Relaxed structures: F-43m BeS(100) on F-43m ZnS(100)

10 cells of BeS(100) on 8 of ZnS(100), with [02-1] along [001]; the film is strained by −1.3% and −1.3% in the plane and +1.1% along its normal. The learned potential PET-MAD placed the film on the substrate, for up to three pairs of terminations. DFT then relaxed up to 6 Å on each side of the interface, with the rest of the substrate held and the rest of the film rigid, and the same atoms of each slab alone.

The interface (Be80S136Zn56), relaxed in r2SCAN+rVV10:
272
Lattice="7.595 7.595 0 -7.595 7.595 0 0 0 53.76" pbc="T T F"
Zn 1.893 1.901 7.237
Zn -1.904 5.698 7.237
Zn 5.691 5.698 7.237
Zn 1.893 9.496 7.237
S -0.214 1.901 7.438
S -4.012 5.699 7.438
S 0.205 5.699 7.434
S 3.583 5.699 7.438
S -3.593 9.496 7.434
S -0.214 9.496 7.438
S 4.002 9.496 7.434
S 0.205 13.294 7.434
Zn -0.002 0.001 8.825
Zn -3.799 3.799 8.825
Zn -0.002 3.801 8.824
Zn 3.796 3.799 8.825
Zn -3.8 7.598 8.824
Zn -0.002 7.596 8.825
Zn 3.795 7.598 8.824
Zn -0.002 11.396 8.824
S -1.901 3.815 10.177
S 1.896 3.783 10.175
S -5.698 7.613 10.177
S -1.901 7.58 10.175
S 1.897 7.613 10.177
S 5.694 7.58 10.175
S -1.901 11.41 10.177
S 1.896 11.378 10.175
Zn -1.898 1.899 11.515
Zn 1.899 1.901 11.536
Zn -5.696 5.696 11.515
Zn -1.898 5.698 11.536
Zn 1.899 5.696 11.515
Zn 5.697 5.698 11.536
Zn -1.898 9.494 11.515
Zn 1.899 9.496 11.536
S 0 1.899 12.858
S -3.797 5.696 12.858
S 0 5.696 12.858
S 3.798 5.696 12.858
S -3.798 9.494 12.858
S 0 9.494 12.858
S 3.798 9.494 12.858
S 0 13.291 12.858
Zn 0 0 14.201
Zn -3.798 3.798 14.201
Zn 0 3.798 14.201
Zn 3.798 3.798 14.201
Zn -3.798 7.595 14.201
Zn 0 7.595 14.201
Zn 3.798 7.595 14.201
Zn 0 11.393 14.201
S -1.899 3.797 15.544
S 1.899 3.797 15.544
S -5.696 7.595 15.544
S -1.899 7.595 15.544
S 1.899 7.595 15.544
S 5.696 7.595 15.544
S -1.899 11.393 15.544
S 1.899 11.393 15.544
Zn -1.899 1.899 16.886
Zn 1.899 1.899 16.886
Zn -5.696 5.696 16.886
Zn -1.899 5.696 16.886
Zn 1.899 5.696 16.886
Zn 5.696 5.696 16.886
Zn -1.899 9.494 16.886
Zn 1.899 9.494 16.886
S 0 1.899 18.229
S -3.797 5.696 18.229
S 0 5.696 18.229
S 3.798 5.696 18.229
S -3.798 9.494 18.229
S 0 9.494 18.229
S 3.798 9.494 18.229
S 0 13.291 18.229
Zn -3.786 3.797 19.583
Zn -0.016 3.797 19.565
Zn 3.777 3.796 19.574
Zn -7.576 7.597 19.575
Zn -3.792 7.596 19.564
Zn -0.01 7.595 19.581
Zn 3.784 7.597 19.561
Zn 0.024 11.391 19.561
S -1.889 3.821 20.937
S 1.869 3.784 20.906
S -5.673 7.607 20.912
S -1.913 7.575 20.924
S 1.899 7.592 20.919
S 5.688 7.635 20.884
S -1.886 11.363 20.874
S 1.905 11.399 20.928
Zn -1.888 13.293 22.158
Zn -1.879 1.92 22.282
Zn 1.886 1.9 22.29
Zn -5.634 5.726 22.276
Zn -1.899 5.706 22.33
Zn 1.85 5.669 22.26
Zn -1.932 9.479 22.261
Zn 1.897 9.491 22.28
S 3.821 5.476 23.533
S -0.01 13.505 23.549
S -0.027 9.286 23.647
S -3.813 9.712 23.648
S 0.001 1.704 23.679
S -3.794 5.524 23.736
S 0.011 5.898 23.712
S 3.806 9.695 23.671
Zn 3.81 7.577 23.808
Zn -0.009 11.4 23.805
Zn -0.1 3.798 24.145
Zn -3.706 7.628 24.171
S -1.261 3.477 26.687
S 3.286 5.082 26.727
S -2.719 8.224 26.694
S 1.796 9.668 26.709
S 0.303 14.249 26.729
Be -0.067 2.98 28.121
Be -2.41 4.159 28.084
Be 4.455 4.534 28.135
Be 2.161 5.686 28.146
Be 6.735 7.2 28.141
Be -1.574 7.555 28.101
Be -3.921 8.736 28.118
Be 2.953 9.093 28.122
Be 0.644 10.233 28.128
Be 1.429 13.638 28.142
S -1.995 5.856 29.219
S 4.084 10.426 29.25
S -0.476 1.307 29.272
S 1.027 4.339 29.253
S 5.595 5.864 29.257
S -5.022 7.385 29.25
S 2.559 7.391 29.261
S -0.483 8.896 29.256
S -3.518 10.419 29.262
S 1.036 11.935 29.263
Be -2.007 2.052 30.499
Be 2.545 3.565 30.494
Be -0.475 5.119 30.489
Be -3.519 6.603 30.485
Be 4.088 6.645 30.494
Be 1.031 8.123 30.497
Be -6.537 8.16 30.497
Be -1.991 9.676 30.497
Be 2.57 11.201 30.493
Be -0.492 12.679 30.495
S 1.801 2.066 31.728
S -1.241 3.589 31.712
S -4.273 5.107 31.721
S 3.317 5.105 31.708
S 0.277 6.62 31.722
S -2.756 8.137 31.709
S 4.838 8.144 31.727
S 1.8 9.662 31.71
S -1.24 11.178 31.727
S 0.282 14.217 31.71
Be 0.281 2.826 32.942
Be -2.757 4.345 32.942
Be -5.795 5.864 32.942
Be 1.8 5.864 32.942
Be -1.238 7.383 32.942
Be 6.357 7.383 32.942
Be -4.276 8.902 32.942
Be 3.319 8.902 32.942
Be 0.281 10.421 32.942
Be -2.757 11.94 32.942
S -0.479 1.307 34.172
S 1.04 4.345 34.172
S -1.998 5.864 34.172
S 5.597 5.864 34.172
S -5.036 7.383 34.172
S 2.559 7.383 34.172
S -0.479 8.902 34.172
S -3.517 10.421 34.172
S 4.078 10.421 34.172
S 1.04 11.94 34.172
Be -1.998 2.066 35.401
Be 2.559 3.585 35.401
Be -0.479 5.104 35.401
Be -3.517 6.623 35.401
Be 4.078 6.623 35.401
Be -6.555 8.142 35.401
Be 1.04 8.142 35.401
Be -1.998 9.661 35.401
Be 2.559 11.18 35.401
Be -0.479 12.699 35.401
S 1.8 2.066 36.631
S -1.238 3.585 36.631
S -4.276 5.104 36.631
S 3.319 5.104 36.631
S 0.281 6.623 36.631
S -2.757 8.142 36.631
S 4.838 8.142 36.631
S 1.8 9.661 36.631
S -1.238 11.18 36.631
S 0.281 14.218 36.631
Be 0.281 2.826 37.861
Be -2.757 4.345 37.861
Be -5.795 5.864 37.861
Be 1.8 5.864 37.861
Be -1.238 7.383 37.861
Be 6.357 7.383 37.861
Be -4.276 8.902 37.861
Be 3.319 8.902 37.861
Be 0.281 10.421 37.861
Be -2.757 11.94 37.861
S -0.479 1.307 39.091
S 1.04 4.345 39.091
S -1.998 5.864 39.091
S 5.597 5.864 39.091
S -5.036 7.383 39.091
S 2.559 7.383 39.091
S -0.479 8.902 39.091
S -3.517 10.421 39.091
S 4.078 10.421 39.091
S 1.04 11.94 39.091
Be -1.998 2.066 40.321
Be 2.559 3.585 40.321
Be -0.479 5.104 40.321
Be -3.517 6.623 40.321
Be 4.078 6.623 40.321
Be -6.555 8.142 40.321
Be 1.04 8.142 40.321
Be -1.998 9.661 40.321
Be 2.559 11.18 40.321
Be -0.479 12.699 40.321
S -1.239 3.584 41.532
S 3.318 5.104 41.532
S -2.758 8.142 41.532
S 1.799 9.661 41.532
S 0.28 14.218 41.532
S 1.8 2.066 41.553
S -4.276 5.104 41.553
S 0.281 6.623 41.553
S 4.838 8.142 41.553
S -1.238 11.18 41.553
Be 0.259 2.834 42.761
Be -2.738 4.334 42.76
Be -5.817 5.872 42.761
Be 1.819 5.853 42.76
Be -1.26 7.392 42.761
Be 6.376 7.372 42.76
Be -4.257 8.891 42.76
Be 3.297 8.911 42.761
Be 0.3 10.41 42.76
Be -2.779 11.948 42.761
S -0.481 1.306 43.998
S 1.038 4.344 43.998
S -2 5.863 43.998
S 5.595 5.863 43.998
S -5.038 7.382 43.998
S 2.557 7.382 43.998
S -0.481 8.901 43.998
S -3.519 10.42 43.998
S 4.076 10.42 43.998
S 1.038 11.939 43.998
Be 2.369 3.209 45.109
Be -0.295 5.476 45.111
Be -3.707 6.247 45.109
Be 4.262 6.995 45.111
Be 0.85 7.766 45.109
Be -6.371 8.514 45.111
Be 5.407 9.285 45.109
Be -1.813 10.033 45.111
Be 2.744 11.552 45.111
Be -0.669 12.323 45.109
S 1.804 2.062 46.543
S -4.272 5.1 46.543
S 0.285 6.619 46.543
S 4.842 8.138 46.543
S -1.234 11.176 46.543
